Relaxed surfaces of GaLi2Mn2Te5 (Cc)

Miller indices refer to the conventional cell with roughly a = 15.1 Å, b = 7.7 Å, c = 11.4 Å, beta = 112.3°. A slab's termination, or an adsorbate's site, needn't be the most stable one. Unless it was free, the lattice is the bulk crystal's, which may come from another functional.

A (20-1) slab (4 Ga, 8 Li, 8 Mn and 20 Te atoms, net moment 36 μB), relaxed in r2SCAN with the first 20 atoms held:
40
Lattice="7.6209 0 0 3.8104 11.0911 0 0 0 26.2103" pbc="T T F"
Mn 8.994 8.852 10.758
Ga 5.039 11.088 10.821
Li 5.139 2.147 10.853
Mn 8.757 4.487 10.87
Li 5.047 6.741 10.891
Te 2.455 2.213 11.659
Te 2.444 6.631 11.734
Te 6.442 9.015 11.747
Te 6.246 4.457 11.834
Te 10.241 10.996 11.767
Mn 2.437 2.261 14.377
Ga 6.392 4.497 14.439
Li 6.384 0.151 14.509
Li 2.482 6.648 14.471
Mn 6.485 8.987 14.488
Te 5.166 6.714 15.278
Te 1.367 0.041 15.352
Te 4.989 2.425 15.366
Te 8.811 4.405 15.385
Te 8.995 8.958 15.452
Te 5.128 2.206 8.008
Te 4.957 6.642 8.047
Te 8.916 8.799 8.011
Te 8.797 4.578 8.097
Te 1.34 0.008 8.213
Mn 6.361 0.018 8.823
Li 2.588 2.339 8.758
Mn 6.185 4.438 8.912
Ga 2.535 6.66 8.891
Li 6.326 8.791 8.859
Mn 4.936 2.109 18.035
Mn 5.075 6.51 17.99
Ga 8.782 8.819 18.054
Li 4.666 10.473 18.095
Li 1.533 4.45 18.187
Te 2.44 1.658 18.361
Te 6.334 4.255 18.648
Te 2.689 6.911 19.092
Te 6.395 8.514 19.131
Te 9.703 11.025 19.215

A (20-1) slab (8 Ga, 16 Li, 16 Mn and 40 Te atoms, net moment 72 μB), relaxed in r2SCAN with the first 30 atoms held:
80
Lattice="11.7274 0 0 -4.9523 14.4147 0 0 0 28.7531" pbc="T T F"
Te 8.143 4.044 11.747
Te 0.415 5.605 11.659
Te 4.589 7.051 11.734
Te 5.667 11.251 11.747
Te -2.061 12.813 11.659
Te 2.113 14.258 11.734
Te 11.25 1.095 11.767
Te 3.769 2.748 11.834
Te 8.774 8.302 11.767
Te 1.293 9.955 11.834
Ga 3.854 2.623 14.439
Mn 0.454 5.637 14.377
Ga 1.378 9.83 14.439
Mn -2.022 12.845 14.377
Li -0.259 1.219 14.509
Mn 8.131 3.994 14.488
Li 4.617 7.02 14.471
Li -2.735 8.426 14.509
Mn 5.655 11.202 14.488
Li 2.141 14.227 14.471
Te 5.552 4.503 15.278
Te 3.076 11.71 15.278
Te 4.553 0.306 15.385
Te 1.438 3.277 15.366
Te -1.994 5.928 15.352
Te 2.077 7.513 15.385
Te -1.038 10.484 15.366
Te -4.47 13.136 15.352
Te 8.919 1.611 15.452
Te 6.442 8.818 15.452
Te 8.743 1.516 8.014
Te 1.247 3.068 8.008
Te 6.395 8.839 8.028
Te -1.094 10.233 7.986
Te 4.67 0.419 8.108
Te 5.423 4.681 8.059
Te -1.996 5.943 8.224
Te 2.312 7.82 8.16
Te 2.449 11.62 8.193
Te 7.165 13.087 8.225
Li 5.136 11.269 8.483
Li 0.697 5.646 8.577
Li -1.897 12.696 8.669
Mn -0.388 1.159 8.844
Li 7.922 4.037 8.768
Mn 3.714 2.834 8.907
Ga 4.637 6.995 8.889
Mn -2.755 8.438 8.862
Ga 2.13 14.042 8.855
Mn 8.799 1.632 10.747
Li 1.192 3.102 10.808
Ga -2.037 5.995 10.828
Mn 2.068 7.632 10.822
Mn 6.332 8.852 10.75
Li -1.188 10.292 10.772
Ga 7.195 13.175 10.831
Mn 4.564 0.365 10.86
Li 5.567 4.627 10.898
Li 3.031 11.765 10.885
Ga 8.715 1.752 17.917
Mn 5.304 4.446 18.028
Mn -1.358 10.43 18.022
Mn 2.989 11.67 18.017
Mn 1.12 3.272 18.082
Li 9.176 6.154 18.136
Ga 6.31 8.891 18.075
Li 6.446 13.17 18.094
Li 4.517 0.097 18.188
Li 2.298 7.378 18.177
Te -2.612 12.628 18.372
Te 0.09 5.604 18.459
Te 1.109 9.905 18.7
Te 3.543 2.622 18.845
Te 4.926 6.879 19.077
Te 2.306 14.187 19.119
Te 11.071 1.351 19.219
Te 7.771 3.866 19.248
Te 8.717 8.718 19.182
Te 5.233 10.992 19.236
Mn 8.693 1.615 20.512

A (10-1) slab (4 Ga, 8 Li, 8 Mn and 20 Te atoms, net moment 36 μB), relaxed in r2SCAN with the first 16 atoms held:
40
Lattice="7.6209 0 0 0 15.0368 0 0 0 24.2165" pbc="T T F"
Te 6.442 7.466 10.491
Te 4.989 14.985 10.491
Ga 6.392 2.21 10.676
Ga 5.039 9.729 10.676
Te 1.19 1.675 11.461
Te 2.62 9.193 11.461
Li 2.482 4.08 11.739
Li 1.328 11.599 11.739
Te 5.166 3.75 12.478
Te 6.265 11.269 12.478
Mn 6.485 6.123 12.88
Mn 4.946 13.641 12.88
Te 1.374 5.633 13.711
Te 2.436 13.152 13.711
Li 1.237 0.571 13.983
Li 2.574 8.089 13.983
Te 3.139 1.891 7.463
Te 0.672 9.409 7.463
Te 6.354 3.238 8.293
Te 5.077 10.756 8.293
Mn 1.333 3.13 8.916
Mn 2.477 10.648 8.916
Te 2.437 5.477 9.311
Te 1.373 12.995 9.311
Mn 2.562 0.308 9.452
Mn 1.248 7.827 9.452
Li 5.099 5.255 9.636
Li 6.332 12.774 9.636
Te 6.29 0.112 14.66
Te 5.141 7.63 14.66
Mn 5.24 2.578 14.969
Mn 6.191 10.096 14.969
Ga 1.05 3.804 15.529
Ga 2.761 11.322 15.529
Te 2.747 1.988 15.911
Te 1.063 9.507 15.911
Li 7.236 6.558 15.951
Li 4.196 14.076 15.951
Te 6.571 4.005 16.894
Te 4.861 11.523 16.894

A (110) slab (8 Ga, 16 Li, 16 Mn and 40 Te atoms, net moment 74 μB), relaxed in r2SCAN with the first 30 atoms held:
80
Lattice="11.5495 0 0 -5.7386 15.8509 0 0 0 27.6445" pbc="T T F"
Te 1.679 2.431 11.643
Te 4.584 10.357 11.643
Li 0.489 4.907 11.654
Li 3.395 12.832 11.654
Te 5.822 4.208 11.889
Te -2.822 12.134 11.889
Ga 0.015 0.602 12.48
Ga 2.921 8.528 12.48
Te 8.174 7.813 12.828
Te -0.47 15.738 12.828
Li 4.094 2.365 12.943
Li 7 10.291 12.943
Te 9.312 1.837 13.201
Te 0.668 9.762 13.201
Li 6.264 6.096 13.822
Li -2.38 14.021 13.822
Mn -1.072 7.923 14.189
Mn 1.833 15.849 14.189
Te 0.047 5.522 14.285
Te 2.953 13.448 14.285
Te 3.956 7.431 14.681
Te -4.688 15.356 14.681
Li 9.869 3.642 15.272
Li 1.225 11.568 15.272
Te 3.537 3.141 15.579
Te 6.443 11.066 15.579
Mn 2.26 5.563 15.754
Mn 5.165 13.489 15.754
Te 7.454 4.774 15.915
Te -1.19 12.699 15.915
Te 0.326 1.753 7.34
Te 3.378 9.626 7.41
Li 5.061 1.687 7.944
Te 3.317 3.854 8.227
Te 6.122 11.918 8.2
Li 10.043 0.429 8.816
Te -1.978 15.04 8.75
Te 6.595 7.064 8.878
Li 1.376 8.522 8.95
Mn 0.643 3.796 8.987
Mn 3.536 11.696 9.029
Te 7.422 1.113 9.141
Te -1.299 9.108 9.086
Mn 5.447 9.452 9.145
Mn 2.26 1.384 9.169
Te -1.703 4.816 9.935
Mn 4.663 5.513 9.939
Mn -3.939 13.461 9.913
Te 1.18 12.697 9.972
Ga 8.857 7.318 10.342
Ga 0.187 15.177 10.363
Te 2.378 6.7 10.708
Te 5.311 14.62 10.711
Mn 8.066 2.996 11.033
Mn -0.627 10.855 11.018
Mn 1.788 1.275 16.614
Te 6.705 0.592 16.697
Te -1.751 8.528 16.659
Mn 4.636 9.343 16.692
Ga -2.826 10.917 16.897
Ga 5.838 3.099 17.081
Te -0.527 2.456 17.538
Te 2.222 10.284 17.645
Mn -0.802 14.576 17.747
Mn 8.016 6.711 17.784
Li 8.981 0.733 18.252
Te 4.492 14.121 18.357
Ga -0.207 4.772 18.545
Te 2.075 5.928 18.459
Ga 2.407 12.635 18.623
Li 3.151 3.245 18.68
Li 0.153 8.049 18.694
Te -2.975 15.81 18.789
Te 6.218 8.581 18.902
Li -4.495 13.404 19.037
Te -3.58 10.696 19.426
Te 5.681 3.385 19.608
Li 5.331 0.703 19.84
Te -1.9 6.077 19.871
Te 0.455 13.613 19.946

A (11-1) slab (8 Ga, 16 Li, 16 Mn and 40 Te atoms, net moment 74 μB), relaxed in r2SCAN with the first 26 atoms held:
80
Lattice="11.7274 0 0 -1.4767 16.8177 0 0 0 26.7315" pbc="T T F"
Te 6.25 1.506 11.669
Te 5.512 9.915 11.669
Mn 9.642 6.914 11.787
Mn 8.904 15.323 11.787
Te 7.21 5.801 11.886
Te 6.471 14.209 11.886
Li 11.366 2.82 12.159
Li 10.628 11.229 12.159
Te 2.18 2.285 13.049
Te 1.441 10.694 13.049
Li 5.508 7.581 13.099
Li 4.77 15.99 13.099
Te 2.964 6.585 13.343
Te 2.225 14.994 13.343
Li 6.992 3.504 13.389
Li 6.253 11.912 13.389
Te 9.542 2.892 14.207
Te 8.803 11.301 14.207
Te 10.317 7.32 14.414
Te 9.579 15.728 14.414
Li 1.193 8.352 14.477
Li 0.455 16.761 14.477
Ga 2.879 4.279 14.562
Ga 2.14 12.688 14.562
Te 5.295 3.815 15.596
Te 4.556 12.224 15.596
Te -0.333 10.882 6.619
Te 6.758 7.446 7.989
Te 5.467 15.798 7.975
Li 4.741 9.503 8.078
Te 6.791 11.708 8.074
Li 9.518 12.07 8.158
Te 7.687 3.482 8.349
Ga 0.032 9.542 8.605
Li 9.169 5.816 8.712
Te 3.091 0.058 9.233
Te 2.288 8.497 9.322
Te 3.12 12.759 9.314
Mn 7.66 1.04 9.443
Te 3.69 4.539 9.36
Ga 6.188 5.356 9.501
Ga 5.641 13.653 9.472
Mn 7.257 9.55 9.659
Ga -0.804 16.325 9.674
Te -1.054 13.796 10.279
Te 10.377 0.898 10.354
Te 9.881 9.298 10.432
Te 11.259 5.174 10.549
Mn 1.661 14.509 10.735
Mn 3.814 2.259 10.827
Mn 2.029 6.148 10.824
Mn 3.071 10.6 10.931
Mn 4.61 1.197 15.045
Ga 9.47 0.641 15.507
Te 6.261 8.359 15.523
Ga 8.799 9.123 15.62
Mn 9.492 13.371 15.82
Te 5.465 16.637 15.756
Mn 10.299 4.963 15.868
Te 0.406 12.943 16.593
Te 1.215 4.425 16.676
Li 7.766 2.559 16.928
Te 3.02 0.326 17.034
Mn 6.381 6.026 16.953
Te 2.1 8.781 16.998
Mn 0.828 1.791 17.183
Mn 4.597 9.863 17.213
Mn 5.655 14.243 17.155
Mn 0.106 10.404 17.364
Te 10.192 0.905 18.026
Te 8.619 4.952 18.012
Li 2.83 6.408 17.979
Te 8.217 14.243 17.991
Li 2.083 14.593 17.954
Te 9.397 9.599 18.14
Li 7.585 11.63 18.674
Te 5.285 7.628 18.874
Li 8.11 7.382 19.072
Te 4.303 13.907 19.473
Te 4.987 11.216 19.554
